Relaxed surfaces of Pt5Fe3Al (C2)

Miller indices refer to the conventional cell with roughly a = 4.7 Å, b = 8.1 Å, c = 6.6 Å, beta = 91.5°. A slab's termination, or an adsorbate's site, needn't be the most stable one. Unless it was free, the lattice is the bulk crystal's, which may come from another functional.

A (001) slab (2 Al, 6 Fe and 10 Pt atoms, net moment 19.6 μB), relaxed in RPBE:
18
Lattice="4.7711 0 0 -2.306 4.1768 0 0 0 25.4347" pbc="T T F"
Pt 1.744 0.1 7.249
Fe 1.746 2.844 7.219
Pt -0.679 1.55 7.27
Fe 2.329 1.454 9.367
Al 0.018 2.805 9.397
Pt 2.45 4.168 9.4
Pt 0.777 4.059 11.543
Pt 3.181 2.648 11.559
Fe 0.768 1.286 11.674
Fe 1.597 2.691 13.76
Pt 3.945 1.343 13.891
Pt -0.735 4.098 13.876
Al -0.095 2.614 16.038
Pt 2.352 4.002 16.035
Fe 2.205 1.244 16.068
Fe 0.706 1.082 18.215
Pt 3.108 2.41 18.186
Pt 0.667 3.83 18.165

A (001) slab with O added as an adsorbate (6 Al, 18 Fe, 1 O and 30 Pt atoms, net moment 59.6 μB), relaxed in RPBE with the first 27 atoms held:
55
Lattice="-7.0771 4.1768 0 -0.1591 -8.3535 0 0 0 25.4347" pbc="T T F"
Pt -0.838 -6.803 6.02
Fe -3.184 -5.51 5.969
Pt -5.492 -4.077 5.999
Pt -0.721 -4.077 5.999
Pt -3.144 -2.626 6.02
Fe -5.49 -1.333 5.969
Fe -0.719 -1.333 5.969
Pt -3.027 0.1 5.999
Pt -5.45 1.55 6.02
Fe -2.602 -6.9 8.117
Al -0.141 -5.549 8.147
Pt -2.48 -4.185 8.15
Fe -4.908 -2.723 8.117
Fe -0.136 -2.723 8.117
Al -2.447 -1.372 8.147
Pt -4.786 -0.009 8.15
Pt -0.015 -0.009 8.15
Al -4.753 2.805 8.147
Pt -1.75 -5.706 10.309
Pt -4.153 -4.294 10.293
Pt -4.056 -1.529 10.309
Pt -6.459 -0.117 10.293
Pt -1.688 -0.117 10.293
Pt -6.362 2.648 10.309
Fe -6.468 -2.891 10.424
Fe -1.697 -2.891 10.424
Fe -4.003 1.286 10.424
Fe -3.337 -5.66 12.497
Fe -5.645 -1.482 12.501
Fe -0.852 -1.462 12.543
Pt -0.988 -7.004 12.641
Pt -5.667 -4.247 12.619
Pt -0.895 -4.245 12.649
Pt -3.289 -2.838 12.637
Pt -3.199 -0.078 12.624
Pt -5.594 1.356 12.642
Al -0.279 -5.739 14.789
Pt -2.658 -4.38 14.798
Fe -5.003 -2.918 14.784
Fe -0.271 -2.916 14.838
Al -2.556 -1.558 14.758
Pt -4.906 -0.174 14.766
Pt -0.054 -0.115 14.823
Fe -2.581 1.242 14.802
Al -4.88 2.626 14.832
Pt -1.845 -5.95 16.926
Fe -1.76 -3.096 16.918
Pt -4.152 -1.726 16.901
Pt -1.821 -0.357 16.874
Pt -6.595 -0.341 16.888
Fe -4.05 1.032 16.948
Pt -4.211 -4.481 17.003
Pt -6.431 2.386 16.999
Fe -6.608 -3.047 17.145
O -5.881 -4.299 18.281

A (001) slab (6 Al, 18 Fe and 30 Pt atoms, net moment 59.5 μB), relaxed in RPBE with the first 27 atoms held:
54
Lattice="-7.0771 4.1768 0 -0.1591 -8.3535 0 0 0 25.4347" pbc="T T F"
Pt -0.838 -6.803 6.02
Fe -3.184 -5.51 5.969
Pt -5.492 -4.077 5.999
Pt -0.721 -4.077 5.999
Pt -3.144 -2.626 6.02
Fe -5.49 -1.333 5.969
Fe -0.719 -1.333 5.969
Pt -3.027 0.1 5.999
Pt -5.45 1.55 6.02
Fe -2.602 -6.9 8.117
Al -0.141 -5.549 8.147
Pt -2.48 -4.185 8.15
Fe -4.908 -2.723 8.117
Fe -0.136 -2.723 8.117
Al -2.447 -1.372 8.147
Pt -4.786 -0.009 8.15
Pt -0.015 -0.009 8.15
Al -4.753 2.805 8.147
Pt -1.75 -5.706 10.309
Pt -4.153 -4.294 10.293
Pt -4.056 -1.529 10.309
Pt -6.459 -0.117 10.293
Pt -1.688 -0.117 10.293
Pt -6.362 2.648 10.309
Fe -6.468 -2.891 10.424
Fe -1.697 -2.891 10.424
Fe -4.003 1.286 10.424
Fe -3.33 -5.659 12.508
Fe -5.639 -1.484 12.511
Fe -0.867 -1.485 12.514
Pt -0.984 -7.009 12.641
Pt -5.669 -4.255 12.628
Pt -0.892 -4.254 12.626
Pt -3.295 -2.833 12.645
Pt -3.196 -0.078 12.63
Pt -5.594 1.343 12.642
Al -0.254 -5.735 14.79
Pt -2.572 -4.348 14.788
Fe -5.029 -2.934 14.817
Fe -0.252 -2.928 14.811
Al -2.554 -1.564 14.787
Pt -4.877 -0.173 14.789
Pt -0.111 -0.163 14.794
Fe -2.558 1.247 14.816
Al -4.865 2.612 14.784
Pt -1.823 -5.948 16.94
Pt -4.268 -4.529 16.914
Pt -4.135 -1.775 16.934
Pt -6.573 -0.351 16.916
Pt -1.809 -0.351 16.913
Pt -6.441 2.407 16.938
Fe -6.536 -3.101 16.987
Fe -1.766 -3.1 16.971
Fe -4.073 1.084 16.971
